Relaxed structures from a DFT study of O at the coincidence interface of Cu(111) with Si-terminated 3C-SiC(111)

They can include metastable forms and reference structures, such as a clean host or a free molecule. Learned potentials proposed many of the starting structures, and made any amorphous part.

A periodic cell (C36Cu91OSi36), relaxed in r2SCAN with the first 31 atoms held:
164
Lattice="8.8487 2.1895 0 -6.3205 6.5684 0 0 0 24.6907" pbc="T T T"
Si -6.311 6.565 21.035
Si -2.102 2.193 21.056
Si 0.854 2.906 21.062
Si 3.801 3.646 21.059
Si -4.214 4.379 21.062
Si -1.255 5.106 21.078
Si 1.691 5.828 21.056
Si -3.354 7.295 21.056
Si -0.404 8.031 21.062
C 4.23 1.941 21.624
C 2.111 4.128 21.624
C 5.064 4.869 21.624
C 1.278 1.195 21.674
C 7.186 2.686 21.674
C -0.829 3.401 21.689
C -2.945 5.589 21.689
C 0.008 6.327 21.689
C 2.941 7.057 21.674
Cu 1.317 2.078 23.549
Cu -1.25 2.238 23.498
Cu 6.401 2.279 23.549
Cu -0.014 4.308 23.487
Cu -2.566 4.429 23.487
Cu -3.741 6.535 23.498
Cu 1.226 6.544 23.498
Cu -6.311 6.565 23.499
Cu -1.185 6.579 23.487
Cu 3.686 6.581 23.549
Cu 3.895 2.175 23.578
Cu 2.481 4.3 23.578
Cu 5.029 4.463 23.578
Cu -0.008 1.453 0.89
Cu 2.557 1.459 0.901
Cu 5.101 1.458 0.895
Cu 1.256 3.618 0.895
Cu 3.802 3.648 0.912
Cu -1.28 3.651 0.867
Cu 6.319 3.664 0.901
Cu 0.019 5.813 0.867
Cu 2.529 5.821 0.901
Cu -5.042 5.856 0.889
Cu -2.502 5.857 0.867
Cu 5.049 5.868 0.894
Cu 1.287 8.014 0.89
Cu 1.277 0.734 2.945
Cu -2.524 2.926 2.946
Cu -0.001 2.914 2.941
Cu 7.597 2.916 2.944
Cu -3.775 5.125 2.94
Cu -1.25 5.108 2.928
Cu 1.277 5.097 2.946
Cu -2.502 7.302 2.945
Cu 0.027 7.287 2.94
Cu 2.547 7.299 2.945
Cu 2.542 2.915 2.959
Cu 5.075 2.919 2.958
Cu 3.804 5.113 2.959
Cu -1.262 2.187 4.996
Cu 1.273 2.189 4.996
Cu 3.815 2.192 5.008
Cu 6.341 2.181 4.995
Cu -2.514 4.385 4.994
Cu 0.012 4.373 4.996
Cu 2.547 4.37 5.009
Cu 5.066 4.378 5.008
Cu -6.303 6.568 4.993
Cu -3.77 6.58 4.994
Cu -1.238 6.565 4.995
Cu 1.292 6.556 4.995
Cu 3.814 6.573 4.995
Cu 0.01 1.458 7.033
Cu -1.253 3.645 7.049
Cu -5.031 5.845 7.031
Cu -2.505 5.847 7.047
Cu 0.03 5.83 7.048
Cu 1.292 8.018 7.032
Cu 2.547 1.475 7.053
Cu 5.082 1.458 7.055
Cu 1.283 3.643 7.056
Cu 3.813 3.645 7.093
Cu 6.326 3.636 7.053
Cu 2.566 5.828 7.053
Cu 5.075 5.839 7.055
Cu 1.282 0.736 9.077
Cu -2.516 2.893 9.093
Cu 0.014 2.894 9.091
Cu 7.605 2.907 9.078
Cu -3.783 5.129 9.087
Cu -1.239 5.108 9.098
Cu 1.315 5.106 9.095
Cu -2.517 7.319 9.094
Cu 0.052 7.299 9.089
Cu 2.564 7.297 9.077
Cu 2.544 2.929 9.152
Cu 5.075 2.902 9.153
Cu 3.834 5.108 9.152
Cu -2.699 4.262 11.105
Cu 0.221 4.267 11.116
Cu -6.298 6.567 11.107
Cu -1.241 6.795 11.111
Cu -1.279 2.16 11.17
Cu 1.264 2.153 11.214
Cu 6.388 2.186 11.216
Cu 1.333 6.547 11.168
Cu -3.774 6.617 11.166
Cu 3.798 6.606 11.211
Cu 3.771 2.229 11.319
Cu 5.069 4.319 11.319
Cu 2.611 4.397 11.315
O -1.246 5.109 12.033
Si 2.944 0.738 13.448
Si 6.751 4.359 13.448
Si 1.712 5.845 13.448
Si -6.311 6.566 13.445
Si 0.84 2.929 13.453
Si 3.803 3.647 13.454
Si -4.187 4.383 13.453
Si -0.415 8.009 13.453
Si -1.253 5.107 13.668
C 1.264 1.222 14.111
C 4.222 1.941 14.107
C 7.172 2.661 14.111
C 2.115 4.137 14.107
C 5.07 4.864 14.107
C -2.949 5.608 14.149
C 2.971 7.059 14.112
C -0.841 3.388 14.15
C 0.028 6.324 14.152
Si 1.27 1.217 16.006
Si 4.222 1.944 16.01
Si 7.172 2.668 16.007
Si -0.834 3.388 16.035
Si 2.117 4.135 16.01
Si 5.067 4.862 16.01
Si -2.953 5.602 16.035
Si 0.024 6.33 16.036
Si 2.964 7.055 16.007
C -0.413 1.691 16.644
C 2.536 2.43 16.632
C 5.488 3.159 16.632
C -2.522 3.893 16.645
C 0.431 4.616 16.646
C 3.381 5.351 16.632
C -4.632 6.086 16.644
C -1.672 6.812 16.646
C 1.283 7.543 16.645
Si -0.412 1.697 18.531
Si 2.539 2.429 18.531
Si 5.487 3.161 18.531
Si -2.523 3.892 18.542
Si 0.431 4.615 18.542
Si 3.379 5.349 18.531
Si -4.628 6.081 18.531
Si -1.672 6.811 18.542
Si 1.276 7.54 18.531
C 3.801 3.646 19.145
C -2.093 2.188 19.154
C 0.851 2.908 19.157
C -4.211 4.382 19.156
C -1.255 5.106 19.171
C 1.691 5.839 19.154
C -6.311 6.566 19.152
C -3.362 7.291 19.154
C -0.404 8.028 19.157

A periodic cell (C36Cu90OSi36), relaxed in r2SCAN with the first 31 atoms held:
163
Lattice="8.8487 2.1895 0 -6.3205 6.5684 0 0 0 24.6907" pbc="T T T"
Si -6.311 6.565 21.035
Si -2.102 2.193 21.056
Si 0.854 2.906 21.062
Si 3.801 3.646 21.059
Si -4.214 4.379 21.062
Si -1.255 5.106 21.078
Si 1.691 5.828 21.056
Si -3.354 7.295 21.056
Si -0.404 8.031 21.062
C 4.23 1.941 21.624
C 2.111 4.128 21.624
C 5.064 4.869 21.624
C 1.278 1.195 21.674
C 7.186 2.686 21.674
C -0.829 3.401 21.689
C -2.945 5.589 21.689
C 0.008 6.327 21.689
C 2.941 7.057 21.674
Cu 1.317 2.078 23.549
Cu -1.25 2.238 23.498
Cu 6.401 2.279 23.549
Cu -0.014 4.308 23.487
Cu -2.566 4.429 23.487
Cu -3.741 6.535 23.498
Cu 1.226 6.544 23.498
Cu -6.311 6.565 23.499
Cu -1.185 6.579 23.487
Cu 3.686 6.581 23.549
Cu 3.895 2.175 23.578
Cu 2.481 4.3 23.578
Cu 5.029 4.463 23.578
Cu 0.004 1.476 0.902
Cu 2.569 1.483 0.911
Cu 5.112 1.48 0.903
Cu 1.268 3.641 0.905
Cu -1.267 3.673 0.877
Cu 3.814 3.671 0.919
Cu 6.332 3.685 0.909
Cu 0.03 5.837 0.879
Cu 2.541 5.842 0.911
Cu -5.03 5.878 0.899
Cu -2.491 5.878 0.877
Cu 5.062 5.887 0.901
Cu 1.3 8.038 0.903
Cu 1.302 0.778 2.965
Cu -2.498 2.97 2.964
Cu 0.024 2.959 2.963
Cu 2.566 2.959 2.978
Cu 5.099 2.963 2.976
Cu 7.621 2.962 2.967
Cu 1.3 5.141 2.965
Cu -3.751 5.165 2.956
Cu -1.225 5.153 2.953
Cu 3.829 5.156 2.975
Cu -2.477 7.344 2.96
Cu 0.051 7.334 2.96
Cu 2.572 7.343 2.965
Cu 0.051 0.065 5.021
Cu -1.225 2.257 5.03
Cu 1.309 2.255 5.026
Cu 3.851 2.253 5.031
Cu 6.377 2.251 5.028
Cu -2.478 4.449 5.026
Cu 0.049 4.438 5.031
Cu 2.582 4.436 5.032
Cu 5.104 4.445 5.032
Cu -3.732 6.641 5.014
Cu -1.201 6.634 5.024
Cu 1.322 6.623 5.022
Cu 3.85 6.634 5.022
Cu 0.055 1.545 7.071
Cu 5.134 1.548 7.1
Cu 2.596 1.555 7.078
Cu -1.21 3.741 7.096
Cu 1.337 3.729 7.098
Cu 3.863 3.729 7.109
Cu 6.375 3.736 7.099
Cu -4.98 5.926 7.053
Cu -2.453 5.939 7.087
Cu 0.075 5.919 7.093
Cu 2.605 5.913 7.082
Cu 5.123 5.922 7.103
Cu 1.334 8.105 7.075
Cu 1.342 0.844 9.097
Cu 0.078 3.023 9.119
Cu 7.669 3.027 9.128
Cu -3.708 5.239 9.134
Cu -2.443 7.437 9.145
Cu 2.63 7.394 9.099
Cu -2.456 3.034 9.187
Cu 2.606 3.011 9.19
Cu 5.141 3.031 9.187
Cu -1.193 5.236 9.152
Cu 1.359 5.195 9.152
Cu 3.877 5.2 9.175
Cu 0.1 7.403 9.151
Cu 0.122 0.084 11.115
Cu -1.177 2.263 11.22
Cu 0.02 4.617 11.204
Cu 1.419 6.662 11.199
Cu 3.959 6.717 11.196
Cu -3.706 6.8 11.157
Cu 3.906 2.341 11.309
Cu 6.458 2.283 11.258
Cu -2.428 4.55 11.275
Cu 2.654 4.51 11.291
Cu -1.169 6.749 11.267
Cu 5.186 4.511 11.384
O 0.692 2.901 11.867
Si -1.265 5.083 13.445
Si 1.692 5.821 13.441
Si -3.371 7.282 13.438
Si -0.436 7.989 13.447
Si 2.526 8.717 13.442
Si 0.811 2.884 13.509
Si 3.786 3.624 13.456
Si 6.741 4.34 13.467
Si -4.19 4.358 13.456
C 1.256 1.192 14.098
C 4.211 1.924 14.116
C 7.16 2.636 14.105
C -0.858 3.383 14.135
C 2.09 4.105 14.091
C 5.054 4.839 14.109
C -2.944 5.582 14.115
C 0.003 6.294 14.109
C 2.962 7.023 14.108
Si 1.262 1.192 15.996
Si 4.213 1.929 16.011
Si 7.162 2.65 16.002
Si -0.854 3.388 16.016
Si 2.105 4.117 16.003
Si 5.057 4.844 16.014
Si -2.947 5.58 16.008
Si 0.002 6.303 16.006
Si 2.956 7.033 16.001
C -0.423 1.681 16.627
C 2.525 2.413 16.627
C 5.481 3.143 16.634
C -2.534 3.878 16.644
C 0.42 4.601 16.636
C 3.37 5.331 16.63
C -4.634 6.064 16.629
C -1.681 6.795 16.637
C 1.268 7.519 16.627
Si -0.418 1.69 18.521
Si 2.532 2.418 18.527
Si 5.483 3.152 18.531
Si -2.529 3.883 18.538
Si 0.424 4.606 18.535
Si 3.372 5.338 18.53
Si -4.63 6.07 18.521
Si -1.677 6.8 18.535
Si 1.269 7.528 18.521
C 3.796 3.636 19.144
C 2.533 8.746 19.143
C -2.097 2.18 19.152
C 0.845 2.9 19.153
C -1.26 5.098 19.169
C 1.685 5.83 19.151
C 4.632 6.562 19.155
C -3.367 7.282 19.151
C -0.408 8.018 19.154

A periodic cell (C36Cu90OSi36), relaxed in r2SCAN with the first 31 atoms held:
163
Lattice="8.8487 2.1895 0 -6.3205 6.5684 0 0 0 24.6907" pbc="T T T"
Si -6.311 6.565 21.035
Si -2.102 2.193 21.056
Si 0.854 2.906 21.062
Si 3.801 3.646 21.059
Si -4.214 4.379 21.062
Si -1.255 5.106 21.078
Si 1.691 5.828 21.056
Si -3.354 7.295 21.056
Si -0.404 8.031 21.062
C 4.23 1.941 21.624
C 2.111 4.128 21.624
C 5.064 4.869 21.624
C 1.278 1.195 21.674
C 7.186 2.686 21.674
C -0.829 3.401 21.689
C -2.945 5.589 21.689
C 0.008 6.327 21.689
C 2.941 7.057 21.674
Cu 1.317 2.078 23.549
Cu -1.25 2.238 23.498
Cu 6.401 2.279 23.549
Cu -0.014 4.308 23.487
Cu -2.566 4.429 23.487
Cu -3.741 6.535 23.498
Cu 1.226 6.544 23.498
Cu -6.311 6.565 23.499
Cu -1.185 6.579 23.487
Cu 3.686 6.581 23.549
Cu 3.895 2.175 23.578
Cu 2.481 4.3 23.578
Cu 5.029 4.463 23.578
Cu 0.027 1.457 0.904
Cu 2.59 1.463 0.91
Cu 5.133 1.461 0.902
Cu 1.289 3.622 0.906
Cu -1.243 3.655 0.879
Cu 3.836 3.65 0.918
Cu 6.355 3.668 0.909
Cu 0.053 5.819 0.877
Cu 2.563 5.823 0.912
Cu -5.009 5.859 0.9
Cu -2.47 5.859 0.873
Cu 5.085 5.869 0.901
Cu 1.322 8.018 0.901
Cu -1.179 5.118 2.949
Cu 1.346 0.739 2.968
Cu -2.453 2.934 2.962
Cu 0.068 2.921 2.967
Cu 2.608 2.921 2.975
Cu 5.144 2.924 2.973
Cu 7.663 2.924 2.969
Cu -3.706 5.128 2.954
Cu 1.343 5.105 2.966
Cu 3.873 5.118 2.971
Cu -2.435 7.304 2.959
Cu 0.093 7.298 2.962
Cu 2.614 7.306 2.966
Cu -1.161 2.201 5.032
Cu 1.374 2.195 5.028
Cu 3.912 2.193 5.023
Cu 6.439 2.196 5.034
Cu -2.407 4.395 5.018
Cu 0.113 4.385 5.033
Cu 2.645 4.379 5.028
Cu 5.17 4.388 5.024
Cu -6.207 6.58 5.026
Cu -3.668 6.579 5.019
Cu -1.138 6.578 5.03
Cu 1.386 6.569 5.026
Cu 3.914 6.579 5.015
Cu 0.138 1.474 7.085
Cu 2.686 1.468 7.082
Cu 5.213 1.476 7.103
Cu 1.418 3.648 7.09
Cu 3.949 3.649 7.091
Cu -1.115 3.663 7.104
Cu 6.46 3.662 7.102
Cu 0.162 5.848 7.102
Cu 2.693 5.841 7.072
Cu -4.901 5.851 7.058
Cu -2.362 5.855 7.09
Cu 5.218 5.852 7.075
Cu 1.415 8.031 7.081
Cu 1.441 0.74 9.11
Cu 7.751 2.922 9.131
Cu -3.598 5.138 9.118
Cu 1.476 5.113 9.126
Cu 3.993 5.124 9.125
Cu 2.717 7.3 9.113
Cu -2.35 2.943 9.163
Cu 0.185 2.934 9.162
Cu 2.726 2.906 9.157
Cu 5.234 2.936 9.194
Cu -1.056 5.132 9.175
Cu -2.322 7.313 9.162
Cu 0.206 7.307 9.169
Cu -6.144 6.559 11.119
Cu 4.068 6.619 11.15
Cu -1.059 2.198 11.235
Cu 1.446 2.223 11.237
Cu 6.535 2.177 11.241
Cu 2.903 4.318 11.207
Cu -3.61 6.642 11.181
Cu -2.282 4.445 11.25
Cu 0.226 4.385 11.258
Cu 5.333 4.418 11.334
Cu -1.028 6.591 11.275
Cu 4.027 2.17 11.396
O 1.637 5.712 11.868
Si 8.82 2.185 13.435
Si 6.726 4.362 13.447
Si -1.291 5.103 13.437
Si 4.634 6.568 13.443
Si -0.458 8.011 13.448
Si 2.913 0.737 13.457
Si 0.811 2.917 13.46
Si 3.766 3.652 13.468
Si 1.663 5.821 13.509
C 1.232 1.212 14.113
C 4.186 1.943 14.113
C 7.135 2.661 14.105
C -0.872 3.403 14.114
C 2.081 4.126 14.135
C 5.042 4.863 14.106
C -2.968 5.602 14.11
C -0.019 6.314 14.107
C 2.93 7.043 14.087
Si 1.247 1.212 16.004
Si 4.197 1.942 16.015
Si 7.146 2.666 16
Si -0.859 3.401 16.009
Si 2.093 4.122 16.019
Si 5.045 4.86 16.009
Si -2.962 5.594 16.006
Si -0.018 6.318 16.006
Si 2.941 7.049 15.992
C -0.438 1.696 16.627
C 2.514 2.422 16.642
C 5.466 3.157 16.632
C -2.542 3.891 16.636
C 0.406 4.615 16.639
C 3.36 5.347 16.63
C -4.649 6.076 16.626
C -1.696 6.807 16.638
C 1.254 7.533 16.622
Si -0.426 1.698 18.521
Si 2.525 2.424 18.534
Si 5.475 3.16 18.53
Si -2.534 3.891 18.535
Si 0.416 4.615 18.536
Si 3.366 5.348 18.529
Si -4.639 6.076 18.52
Si -1.686 6.808 18.536
Si 1.261 7.535 18.519
C 3.79 3.644 19.145
C 2.525 8.753 19.142
C -2.104 2.188 19.151
C 0.837 2.907 19.154
C -1.267 5.105 19.17
C 1.679 5.837 19.151
C 4.628 6.569 19.154
C -3.374 7.286 19.153
C -0.415 8.025 19.153

A periodic cell (C36Cu91OSi36), relaxed in r2SCAN with the first 31 atoms held:
164
Lattice="8.8487 2.1895 0 -6.3205 6.5684 0 0 0 24.6907" pbc="T T T"
Si -6.311 6.565 21.035
Si -2.102 2.193 21.056
Si 0.854 2.906 21.062
Si 3.801 3.646 21.059
Si -4.214 4.379 21.062
Si -1.255 5.106 21.078
Si 1.691 5.828 21.056
Si -3.354 7.295 21.056
Si -0.404 8.031 21.062
C 4.23 1.941 21.624
C 2.111 4.128 21.624
C 5.064 4.869 21.624
C 1.278 1.195 21.674
C 7.186 2.686 21.674
C -0.829 3.401 21.689
C -2.945 5.589 21.689
C 0.008 6.327 21.689
C 2.941 7.057 21.674
Cu 1.317 2.078 23.549
Cu -1.25 2.238 23.498
Cu 6.401 2.279 23.549
Cu -0.014 4.308 23.487
Cu -2.566 4.429 23.487
Cu -3.741 6.535 23.498
Cu 1.226 6.544 23.498
Cu -6.311 6.565 23.499
Cu -1.185 6.579 23.487
Cu 3.686 6.581 23.549
Cu 3.895 2.175 23.578
Cu 2.481 4.3 23.578
Cu 5.029 4.463 23.578
Cu 0.043 1.452 0.895
Cu 2.608 1.458 0.898
Cu 5.153 1.459 0.891
Cu 1.306 3.617 0.897
Cu 3.855 3.647 0.908
Cu -1.225 3.653 0.868
Cu 6.374 3.666 0.901
Cu 0.071 5.815 0.868
Cu 2.582 5.818 0.901
Cu -4.991 5.855 0.889
Cu -2.451 5.857 0.865
Cu 5.104 5.867 0.889
Cu 1.34 8.015 0.892
Cu 1.38 0.731 2.946
Cu -2.415 2.932 2.943
Cu 0.101 2.915 2.945
Cu -3.671 5.12 2.935
Cu -1.146 5.114 2.933
Cu 1.379 5.1 2.945
Cu 3.912 5.111 2.947
Cu -2.397 7.299 2.939
Cu 0.128 7.292 2.946
Cu 2.65 7.299 2.946
Cu 2.644 2.912 2.951
Cu 5.18 2.919 2.954
Cu 7.697 2.917 2.956
Cu -1.107 2.194 5.008
Cu 1.422 2.186 4.99
Cu 3.97 2.184 4.993
Cu 6.488 2.186 5.019
Cu -2.353 4.393 5.001
Cu 0.165 4.378 4.997
Cu 2.703 4.369 4.985
Cu 5.234 4.384 4.992
Cu -6.155 6.564 4.998
Cu -3.615 6.57 4.982
Cu -1.085 6.573 5.009
Cu 1.439 6.561 4.999
Cu 3.967 6.563 4.986
Cu 0.208 1.454 7.038
Cu 2.751 1.459 7.021
Cu 1.487 3.645 7.029
Cu 4.042 3.65 7.029
Cu -4.829 5.823 7.01
Cu 2.76 5.819 7.032
Cu 5.293 5.841 7.047
Cu 5.277 1.464 7.099
Cu -1.045 3.658 7.069
Cu 6.539 3.65 7.08
Cu 0.228 5.837 7.062
Cu -2.301 5.862 7.069
Cu 1.484 8.017 7.059
Cu 1.534 0.677 9.02
Cu 2.848 2.948 9.021
Cu -2.255 2.927 9.146
Cu 0.279 2.909 9.09
Cu 7.857 2.908 9.113
Cu -3.506 5.111 9.095
Cu -1.006 5.139 9.121
Cu 1.559 5.094 9.095
Cu 4.092 5.111 9.092
Cu 0.28 7.289 9.136
Cu 2.816 7.273 9.066
Cu 5.342 2.924 9.176
Cu -2.276 7.336 9.164
Cu 1.867 2.037 10.953
Cu 0.286 4.562 11.126
Cu -5.993 6.526 11.114
Cu 4.178 6.565 11.136
Cu -1.058 2.114 11.2
Cu -2.177 4.399 11.24
Cu 2.94 4.365 11.188
Cu -3.442 6.514 11.213
Cu 1.667 6.53 11.166
Cu 6.678 2.124 11.257
Cu 5.397 4.388 11.315
Cu -0.942 6.602 11.271
Cu 4.214 2.184 11.408
O 0.58 2.89 12.033
Si 1.649 5.827 13.44
Si 4.609 6.569 13.45
Si 2.481 8.732 13.442
Si 2.896 0.732 13.466
Si 3.759 3.653 13.454
Si 6.708 4.373 13.469
Si -1.316 5.104 13.457
Si -0.472 8.009 13.451
Si 0.767 2.907 13.66
C 1.213 1.197 14.142
C 4.171 1.944 14.112
C 7.12 2.661 14.106
C 2.066 4.126 14.123
C 5.021 4.865 14.117
C -2.992 5.599 14.128
C -0.037 6.311 14.108
C 2.918 7.038 14.11
C -0.912 3.414 14.182
Si 1.234 1.196 16.028
Si 4.186 1.942 16.015
Si 7.134 2.666 16.005
Si -0.892 3.408 16.05
Si 2.086 4.134 16.026
Si 5.03 4.861 16.018
Si -2.979 5.593 16.02
Si -0.027 6.316 16.008
Si 2.925 7.045 16.003
C -0.452 1.695 16.64
C 2.501 2.423 16.639
C 5.455 3.157 16.635
C 0.395 4.617 16.648
C 3.347 5.347 16.642
C -4.663 6.07 16.645
C -1.708 6.808 16.639
C 1.24 7.533 16.628
C -2.567 3.894 16.663
Si -0.435 1.697 18.53
Si 2.518 2.425 18.535
Si 5.468 3.159 18.533
Si 0.41 4.616 18.543
Si 3.358 5.347 18.537
Si -4.647 6.074 18.532
Si -1.692 6.808 18.538
Si 1.253 7.536 18.523
Si -2.547 3.892 18.55
C 3.783 3.643 19.147
C 2.518 8.752 19.146
C 0.831 2.907 19.156
C 6.737 4.377 19.156
C -1.273 5.105 19.172
C 1.672 5.838 19.155
C 4.617 6.569 19.165
C -3.38 7.287 19.154
C -0.422 8.025 19.155

A periodic cell (C36Cu91OSi36), relaxed in r2SCAN with the first 31 atoms held:
164
Lattice="8.8487 2.1895 0 -6.3205 6.5684 0 0 0 24.6907" pbc="T T T"
Si -6.311 6.565 21.035
Si -2.102 2.193 21.056
Si 0.854 2.906 21.062
Si 3.801 3.646 21.059
Si -4.214 4.379 21.062
Si -1.255 5.106 21.078
Si 1.691 5.828 21.056
Si -3.354 7.295 21.056
Si -0.404 8.031 21.062
C 4.23 1.941 21.624
C 2.111 4.128 21.624
C 5.064 4.869 21.624
C 1.278 1.195 21.674
C 7.186 2.686 21.674
C -0.829 3.401 21.689
C -2.945 5.589 21.689
C 0.008 6.327 21.689
C 2.941 7.057 21.674
Cu 1.317 2.078 23.549
Cu -1.25 2.238 23.498
Cu 6.401 2.279 23.549
Cu -0.014 4.308 23.487
Cu -2.566 4.429 23.487
Cu -3.741 6.535 23.498
Cu 1.226 6.544 23.498
Cu -6.311 6.565 23.499
Cu -1.185 6.579 23.487
Cu 3.686 6.581 23.549
Cu 3.895 2.175 23.578
Cu 2.481 4.3 23.578
Cu 5.029 4.463 23.578
Cu 0.019 1.403 0.89
Cu 2.582 1.41 0.899
Cu 5.124 1.412 0.891
Cu -1.252 3.604 0.868
Cu 1.282 3.57 0.892
Cu 3.826 3.603 0.91
Cu 6.344 3.619 0.903
Cu -5.016 5.807 0.894
Cu -2.478 5.81 0.87
Cu 0.043 5.767 0.862
Cu 2.557 5.772 0.899
Cu 5.078 5.824 0.898
Cu 1.314 7.965 0.887
Cu -2.47 2.837 2.946
Cu 0.055 2.817 2.94
Cu 7.648 2.821 2.943
Cu -1.197 5.013 2.93
Cu 1.326 5.005 2.937
Cu -2.451 7.207 2.947
Cu 0.073 7.195 2.931
Cu 2.597 7.204 2.946
Cu 1.332 0.639 2.951
Cu 2.592 2.822 2.955
Cu 5.122 2.827 2.956
Cu -3.723 5.035 2.951
Cu 3.858 5.026 2.957
Cu 1.357 2.047 5
Cu 3.884 2.05 5.008
Cu 6.409 2.043 4.986
Cu -1.181 2.051 4.99
Cu -2.433 4.25 5.003
Cu 0.096 4.229 4.992
Cu 2.624 4.239 4.99
Cu 5.144 4.249 5
Cu -3.69 6.443 5.017
Cu -1.165 6.422 4.996
Cu 1.356 6.417 4.984
Cu 3.889 6.444 5.005
Cu 2.623 8.617 4.992
Cu 0.115 1.275 7.027
Cu -1.145 3.465 7.048
Cu 1.41 3.462 7.044
Cu 6.429 3.461 7.028
Cu 0.121 5.632 7.046
Cu 2.651 5.653 7.033
Cu 1.379 7.825 7.011
Cu 2.651 1.289 7.097
Cu 3.915 3.468 7.06
Cu -4.931 5.675 7.065
Cu -2.403 5.661 7.08
Cu 5.174 5.668 7.059
Cu -1.148 7.832 7.051
Cu 7.715 2.643 9.024
Cu 0.2 2.713 9.042
Cu 1.396 0.529 9.131
Cu -2.397 2.687 9.09
Cu 5.205 2.672 9.089
Cu -3.65 4.898 9.134
Cu -1.116 4.866 9.138
Cu 1.418 4.875 9.102
Cu 3.916 4.9 9.1
Cu 0.148 7.037 9.08
Cu 2.675 7.067 9.072
Cu 2.713 2.709 9.181
Cu -2.378 7.078 9.153
Cu -0.855 1.819 10.949
Cu 6.457 1.837 11.133
Cu 4.971 3.989 11.129
Cu 1.464 6.276 11.134
Cu 2.681 8.445 11.137
Cu 0.183 4.09 11.223
Cu -2.377 4.219 11.226
Cu -3.654 6.32 11.231
Cu -1.071 6.258 11.234
Cu 3.978 6.323 11.185
Cu 1.491 1.928 11.291
Cu 2.633 4.136 11.334
Cu 3.949 1.838 11.378
O -2.268 2.401 12.034
Si -0.018 0.047 13.447
Si 5.882 1.485 13.437
Si -1.274 5.151 13.442
Si 1.69 5.882 13.449
Si 2.926 0.777 13.452
Si 0.837 2.984 13.454
Si 3.798 3.702 13.475
Si -4.23 4.437 13.466
Si -2.138 2.256 13.66
C 1.245 1.267 14.103
C 4.204 1.986 14.106
C 7.142 2.717 14.116
C -0.842 3.459 14.148
C 2.105 4.184 14.123
C -2.956 5.644 14.114
C -0.002 6.36 14.107
C 2.934 7.106 14.123
C 5.024 4.928 14.182
Si 1.256 1.252 16.003
Si 4.208 1.976 16.012
Si 7.154 2.697 16.017
Si -0.838 3.449 16.035
Si 2.106 4.17 16.022
Si -2.953 5.63 16.012
Si -0.003 6.354 16.007
Si 2.942 7.089 16.012
Si 5.032 4.908 16.052
C -0.428 1.731 16.633
C 2.524 2.46 16.634
C 5.471 3.192 16.642
C -4.64 6.116 16.63
C -1.686 6.841 16.638
C 1.258 7.569 16.638
C -2.531 3.929 16.652
C 0.422 4.656 16.652
C 3.354 5.39 16.66
Si -0.421 1.718 18.526
Si 2.53 2.446 18.532
Si 5.478 3.179 18.537
Si -2.528 3.914 18.545
Si 0.424 4.638 18.545
Si 3.365 5.371 18.545
Si -4.633 6.099 18.523
Si -1.68 6.828 18.537
Si 1.263 7.557 18.529
C 0.002 0.013 19.144
C 3.793 3.663 19.149
C 2.951 0.738 19.152
C 5.907 1.475 19.157
C -2.1 2.206 19.154
C 0.843 2.926 19.155
C -4.217 4.4 19.158
C -1.261 5.124 19.173
C 1.68 5.859 19.162
